Relaxed surfaces of BeGePt (F-43m)

Miller indices refer to the conventional cell with roughly a = 5.6 Å. A slab's termination, or an adsorbate's site, needn't be the most stable one. Unless it was free, the lattice is the bulk crystal's, which may come from another functional.

A (111) slab (5 Be, 5 Ge and 5 Pt atoms), relaxed in r2SCAN with the first 5 atoms held:
15
Lattice="4.02 0 0 -2.01 3.4814 0 0 0 28.9904" pbc="T T F"
Ge 0 2.321 12.033
Be 0 0 13.675
Pt 0 2.321 14.495
Ge 2.01 1.16 15.316
Be 0 2.321 16.957
Be 0 2.321 7.823
Pt 2.01 1.16 8.07
Ge 0 0 8.706
Be 2.01 1.16 10.459
Pt 0 0 11.196
Pt 2.01 1.16 17.762
Ge 0 0 18.628
Be 2.01 1.16 20.181
Pt 0 0 21.058
Ge 0 2.321 21.825

A (110) slab (16 Be, 16 Ge and 16 Pt atoms), relaxed in r2SCAN with the first 18 atoms held:
48
Lattice="4.02 0 0 0 11.3702 0 0 0 30.2999" pbc="T T F"
Be 2.01 0 13.14
Ge 2.01 2.843 13.14
Pt 0 4.264 13.14
Be 2.01 5.685 13.14
Ge 2.01 8.528 13.14
Pt 0 9.949 13.14
Ge 0 0 15.15
Pt 2.01 1.421 15.15
Be 0 2.843 15.15
Ge 0 5.685 15.15
Pt 2.01 7.106 15.15
Be 0 8.528 15.15
Be 2.01 0 17.16
Ge 2.01 2.843 17.16
Pt 0 4.264 17.16
Be 2.01 5.685 17.16
Ge 2.01 8.528 17.16
Pt 0 9.949 17.16
Ge 0 11.027 6.37
Pt 2.01 0.518 7.501
Be 0 1.743 7.852
Ge 2.01 2.58 8.847
Pt 0 10.115 8.815
Ge 2.01 8.621 9.071
Pt 0 3.858 9.384
Be 2.01 11.156 9.549
Be 2.01 5.046 9.771
Be 0 8.573 10.943
Pt 2.01 7.145 11.025
Ge 0 5.684 11.073
Ge 0 11.27 11.091
Pt 2.01 1.374 11.199
Be 0 2.678 11.362
Be 0 8.363 18.938
Pt 2.01 7.059 19.101
Ge 0 5.585 19.209
Ge 0 11.369 19.227
Pt 2.01 1.46 19.275
Be 0 2.888 19.357
Be 2.01 10.731 20.529
Be 2.01 5.471 20.751
Pt 0 9.543 20.916
Ge 2.01 2.936 21.229
Pt 0 4.43 21.485
Ge 2.01 8.265 21.453
Be 0 7.429 22.448
Pt 2.01 6.203 22.799
Ge 0 5.342 23.929

A (331) slab (10 Be, 10 Ge and 10 Pt atoms), relaxed in r2SCAN with the first 12 atoms held:
30
Lattice="4.02 0 0 2.01 8.7613 0 0 0 26.6104" pbc="T T F"
Be 4.02 3.689 11.023
Pt 2.01 2.306 11.349
Ge 4.02 0.922 11.675
Be 2.01 6.917 12.327
Pt 4.02 5.533 12.653
Ge 2.01 4.15 12.979
Be 2.01 1.383 13.631
Pt 0 0 13.957
Ge 4.02 7.378 14.283
Be 4.02 4.611 14.936
Pt 2.01 3.228 15.262
Ge 4.02 1.844 15.588
Ge 2.01 8.373 7.123
Be 4.02 1.957 8.094
Pt 2.009 0.672 8.206
Ge 2.01 3.053 8.841
Pt 4.02 4.417 8.869
Be 2.01 5.68 8.915
Pt 2.009 7.895 9.687
Be 2.01 0.182 10.33
Ge 4.018 6.431 10.304
Be 2.011 8.014 16.43
Pt 4.019 6.579 16.682
Ge 2.009 5.202 16.827
Be 2.01 1.845 17.091
Pt 4.02 1.24 18.068
Be 4.02 4.696 18.185
Ge 4.02 8.438 18.311
Pt 2.01 3.445 18.578
Ge 4.02 2.975 19.988

A (211) slab (20 Be, 20 Ge and 20 Pt atoms), relaxed in r2SCAN with the first 24 atoms held:
60
Lattice="8.04 0 0 4.02 9.8469 0 0 0 24.6642" pbc="T T F"
Ge 2.01 0 10.591
Ge 6.03 0 10.591
Pt 2.01 2.462 10.591
Pt 6.03 2.462 10.591
Be 2.01 4.923 10.591
Be 6.03 4.923 10.591
Ge 4.02 3.282 11.752
Ge 8.04 3.282 11.752
Pt 4.02 5.744 11.752
Pt 8.04 5.744 11.752
Be 4.02 8.206 11.752
Be 8.04 8.206 11.752
Be 2.01 1.641 12.912
Be 6.03 1.641 12.912
Ge 6.03 6.565 12.912
Ge 10.05 6.565 12.912
Pt 6.03 9.026 12.912
Pt 10.05 9.026 12.912
Ge 0 0 14.073
Ge 4.02 0 14.073
Pt 4.02 2.462 14.073
Pt 8.04 2.462 14.073
Be 4.02 4.923 14.073
Be 8.04 4.923 14.073
Ge 6.043 9.688 7.422
Ge 10.042 9.687 7.428
Pt 4.02 1.512 7.584
Pt 8.04 1.501 7.586
Be 4.02 4.087 7.881
Be 8.04 4.064 7.91
Ge 2.011 2.826 8.022
Ge 6.029 2.826 8.023
Pt 6.036 5.271 8.387
Pt 10.043 5.27 8.389
Be 6.022 7.673 8.628
Be 10.055 7.671 8.631
Ge 4.02 6.439 9.306
Ge 8.039 6.452 9.31
Pt 4.02 8.969 9.306
Pt 8.04 8.972 9.262
Be 4.021 1.48 9.802
Be 8.04 1.481 9.804
Ge 2.037 3.401 15.121
Ge 6.004 3.404 15.119
Be 5.867 8.244 15.113
Be 10.204 8.241 15.112
Pt 6.201 5.88 15.368
Pt 9.872 5.88 15.366
Pt 8.034 8.297 16.137
Be 8.072 1.734 16.268
Ge 4.018 6.646 16.296
Be 4.035 1.869 16.371
Pt 4.016 9.117 16.421
Be 6.705 4.363 17.177
Be 9.379 4.37 17.176
Ge 8.036 6.166 17.195
Ge 6.294 9.646 17.222
Ge 9.778 9.635 17.22
Pt 1.973 2.237 17.281
Pt 6.114 2.221 17.264
